Relaxed structures from a DFT study of the etch step HBr(g) → Br (on 1 Mg) + H (on 1 O) (HBr splitting its H-Br bond, starting over Mg and O) on bare MgO(100)

They can include metastable forms and reference structures, such as a clean host or a free molecule. Learned potentials proposed many of the starting structures, and made any amorphous part.

A slab (48 Mg and 48 O atoms), relaxed in r2SCAN+rVV10 with the first 32 atoms held:
96
Lattice="11.8655 0 0 0 11.8655 0 0 0 20" pbc="T T F"
O 1.464 1.476 6
O 4.431 1.476 6
O 7.397 1.476 6
O 10.364 1.476 6
Mg 2.948 2.96 6.04
Mg 5.915 2.96 6.04
Mg 8.881 2.96 6.04
Mg 11.847 2.96 6.04
O 1.464 4.442 6
O 4.431 4.442 6
O 7.397 4.442 6
O 10.364 4.442 6
Mg 2.948 5.926 6.04
Mg 5.915 5.926 6.04
Mg 8.881 5.926 6.04
Mg 11.847 5.926 6.04
O 1.464 7.408 6
O 4.431 7.408 6
O 7.397 7.408 6
O 10.364 7.408 6
Mg 2.948 8.892 6.04
Mg 5.915 8.892 6.04
Mg 8.881 8.892 6.04
Mg 11.847 8.892 6.04
O 1.464 10.375 6
O 4.431 10.375 6
O 7.397 10.375 6
O 10.364 10.375 6
Mg 2.948 11.859 6.04
Mg 5.915 11.859 6.04
Mg 8.881 11.859 6.04
Mg 11.847 11.859 6.04
Mg 1.465 1.476 8.12
Mg 4.431 1.476 8.12
Mg 7.398 1.476 8.121
Mg 10.364 1.476 8.121
O 2.948 2.959 8.121
O 5.914 2.959 8.12
O 8.881 2.959 8.121
O 11.847 2.959 8.121
Mg 1.464 4.442 8.121
Mg 4.431 4.442 8.121
Mg 7.397 4.442 8.12
Mg 10.364 4.443 8.121
O 2.948 5.925 8.121
O 5.914 5.926 8.12
O 8.88 5.925 8.121
O 11.847 5.925 8.12
Mg 1.465 7.409 8.121
Mg 4.431 7.409 8.121
Mg 7.397 7.409 8.12
Mg 10.364 7.409 8.121
O 2.948 8.892 8.12
O 5.914 8.892 8.12
O 8.881 8.892 8.12
O 11.847 8.892 8.12
Mg 1.465 10.375 8.12
Mg 4.431 10.375 8.12
Mg 7.397 10.375 8.121
Mg 10.364 10.375 8.121
O 2.948 11.858 8.12
O 5.914 11.858 8.121
O 8.881 11.858 8.121
O 11.847 11.858 8.12
O 1.465 1.476 10.241
O 4.431 1.476 10.241
O 7.397 1.476 10.241
O 10.364 1.476 10.241
Mg 2.948 2.959 10.201
Mg 5.915 2.959 10.201
Mg 8.881 2.959 10.201
Mg 11.847 2.958 10.201
O 1.465 4.442 10.241
O 4.431 4.442 10.241
O 7.397 4.442 10.241
O 10.364 4.443 10.241
Mg 2.948 5.926 10.201
Mg 5.914 5.926 10.201
Mg 8.88 5.925 10.201
Mg 11.847 5.925 10.201
O 1.464 7.409 10.241
O 4.431 7.409 10.241
O 7.398 7.409 10.241
O 10.364 7.409 10.241
Mg 2.948 8.892 10.201
Mg 5.915 8.893 10.201
Mg 8.881 8.891 10.201
Mg 11.847 8.892 10.201
O 1.465 10.375 10.241
O 4.431 10.375 10.241
O 7.398 10.375 10.241
O 10.364 10.375 10.241
Mg 2.948 11.858 10.201
Mg 5.914 11.859 10.201
Mg 8.881 11.858 10.201
Mg 11.848 11.858 10.201

A slab (1 Br, 1 H, 48 Mg and 48 O atoms), relaxed in r2SCAN+rVV10 with the first 32 atoms held:
98
Lattice="11.8655 0 0 0 11.8655 0 0 0 20" pbc="T T F"
O 1.464 1.476 6
O 4.431 1.476 6
O 7.397 1.476 6
O 10.364 1.476 6
Mg 2.948 2.96 6.04
Mg 5.915 2.96 6.04
Mg 8.881 2.96 6.04
Mg 11.847 2.96 6.04
O 1.464 4.442 6
O 4.431 4.442 6
O 7.397 4.442 6
O 10.364 4.442 6
Mg 2.948 5.926 6.04
Mg 5.915 5.926 6.04
Mg 8.881 5.926 6.04
Mg 11.847 5.926 6.04
O 1.464 7.408 6
O 4.431 7.408 6
O 7.397 7.408 6
O 10.364 7.408 6
Mg 2.948 8.892 6.04
Mg 5.915 8.892 6.04
Mg 8.881 8.892 6.04
Mg 11.847 8.892 6.04
O 1.464 10.375 6
O 4.431 10.375 6
O 7.397 10.375 6
O 10.364 10.375 6
Mg 2.948 11.859 6.04
Mg 5.915 11.859 6.04
Mg 8.881 11.859 6.04
Mg 11.847 11.859 6.04
O 2.941 0.009 8.137
O 11.858 0.004 8.148
Mg 1.454 1.465 8.084
Mg 4.434 1.475 8.125
Mg 7.401 1.475 8.116
Mg 10.369 1.465 8.135
O 2.938 2.949 8.136
O 5.911 2.96 8.12
O 8.88 2.963 8.115
O 11.863 2.952 8.138
Mg 1.463 4.446 8.126
Mg 7.399 4.444 8.119
Mg 10.356 4.448 8.114
Mg 4.44 4.452 8.113
O 2.949 5.922 8.12
O 5.915 5.927 8.116
O 8.879 5.926 8.116
O 11.847 5.922 8.118
Mg 1.464 7.412 8.116
Mg 4.433 7.411 8.119
Mg 7.399 7.41 8.117
Mg 10.361 7.412 8.12
O 2.952 8.892 8.114
O 5.915 8.89 8.116
O 8.877 8.888 8.114
O 11.845 8.889 8.117
Mg 1.453 10.38 8.135
Mg 4.437 10.367 8.114
Mg 7.4 10.373 8.12
Mg 10.365 10.376 8.127
O 5.911 11.859 8.119
O 8.878 11.856 8.117
O 4.428 1.477 10.243
O 7.396 1.476 10.232
O 10.362 1.489 10.202
Mg 3.02 3.031 10.198
Mg 5.933 2.959 10.203
Mg 8.873 2.956 10.201
Mg 11.776 3.019 10.212
O 1.466 4.44 10.242
O 7.398 4.442 10.234
O 4.447 4.458 10.233
O 10.352 4.458 10.23
Mg 2.947 5.944 10.203
Mg 5.92 5.932 10.201
Mg 8.878 5.929 10.202
Mg 11.845 5.939 10.203
O 1.465 7.407 10.231
O 4.431 7.409 10.234
O 7.397 7.408 10.235
O 10.364 7.404 10.233
Mg 2.945 8.884 10.2
Mg 5.919 8.89 10.202
Mg 8.876 8.886 10.204
Mg 11.847 8.881 10.207
O 10.334 10.344 10.223
O 1.477 10.373 10.203
O 4.446 10.363 10.23
O 7.393 10.375 10.233
Mg 3.009 11.787 10.212
Mg 5.928 11.857 10.203
Mg 8.871 11.858 10.208
O 1.537 1.547 10.322
Mg 11.753 11.763 10.374
H 1.349 1.363 11.292
Br 0.449 0.481 12.925

A slab (1 Br, 1 H, 48 Mg and 48 O atoms), relaxed in r2SCAN+rVV10 with the first 32 atoms held:
98
Lattice="11.8655 0 0 0 11.8655 0 0 0 20" pbc="T T F"
O 1.464 1.476 6
O 4.431 1.476 6
O 7.397 1.476 6
O 10.364 1.476 6
Mg 2.948 2.96 6.04
Mg 5.915 2.96 6.04
Mg 8.881 2.96 6.04
Mg 11.847 2.96 6.04
O 1.464 4.442 6
O 4.431 4.442 6
O 7.397 4.442 6
O 10.364 4.442 6
Mg 2.948 5.926 6.04
Mg 5.915 5.926 6.04
Mg 8.881 5.926 6.04
Mg 11.847 5.926 6.04
O 1.464 7.408 6
O 4.431 7.408 6
O 7.397 7.408 6
O 10.364 7.408 6
Mg 2.948 8.892 6.04
Mg 5.915 8.892 6.04
Mg 8.881 8.892 6.04
Mg 11.847 8.892 6.04
O 1.464 10.375 6
O 4.431 10.375 6
O 7.397 10.375 6
O 10.364 10.375 6
Mg 2.948 11.859 6.04
Mg 5.915 11.859 6.04
Mg 8.881 11.859 6.04
Mg 11.847 11.859 6.04
Mg 1.464 1.475 8.126
Mg 4.428 1.478 8.12
Mg 7.392 1.484 8.114
Mg 10.375 1.472 8.134
O 2.952 2.962 8.115
O 5.913 2.96 8.116
O 8.876 2.96 8.113
O 11.85 2.962 8.117
Mg 1.467 4.439 8.12
Mg 4.43 4.441 8.117
Mg 7.396 4.44 8.119
Mg 10.365 4.439 8.116
O 2.95 5.925 8.116
O 5.913 5.925 8.116
O 8.88 5.929 8.119
O 11.847 5.929 8.118
Mg 1.472 7.403 8.113
Mg 4.43 7.407 8.119
Mg 7.388 7.399 8.112
Mg 10.365 7.405 8.125
O 2.948 8.889 8.115
O 5.918 8.891 8.12
O 8.89 8.901 8.136
O 11.832 8.899 8.137
Mg 1.459 10.387 8.135
Mg 4.428 10.376 8.116
Mg 7.395 10.377 8.126
Mg 10.374 10.386 8.084
O 8.888 11.842 8.137
O 11.836 11.847 8.148
O 2.95 11.86 8.118
O 5.918 11.858 8.119
Mg 8.821 0.065 10.215
O 1.494 1.506 10.223
O 4.436 1.476 10.233
O 7.382 1.488 10.231
O 10.351 1.48 10.199
Mg 2.952 2.964 10.204
Mg 5.911 2.962 10.202
Mg 8.885 2.967 10.2
Mg 11.847 2.969 10.207
O 1.465 4.447 10.233
O 4.432 4.444 10.235
O 7.398 4.442 10.234
O 10.364 4.444 10.231
Mg 2.95 5.921 10.202
Mg 5.909 5.919 10.201
Mg 8.881 5.907 10.203
Mg 11.849 5.911 10.203
O 1.477 7.393 10.23
O 4.431 7.409 10.234
O 7.382 7.394 10.233
O 10.363 7.411 10.242
Mg 0.052 8.83 10.21
Mg 8.81 8.82 10.198
Mg 2.957 8.894 10.2
Mg 5.897 8.892 10.203
O 1.465 10.363 10.207
O 4.433 10.375 10.232
O 7.401 10.375 10.243
Mg 2.958 11.859 10.208
Mg 5.901 11.86 10.203
O 10.295 10.3 10.317
Mg 0.074 0.088 10.372
H 10.473 10.49 11.288
Br 11.321 11.406 12.923
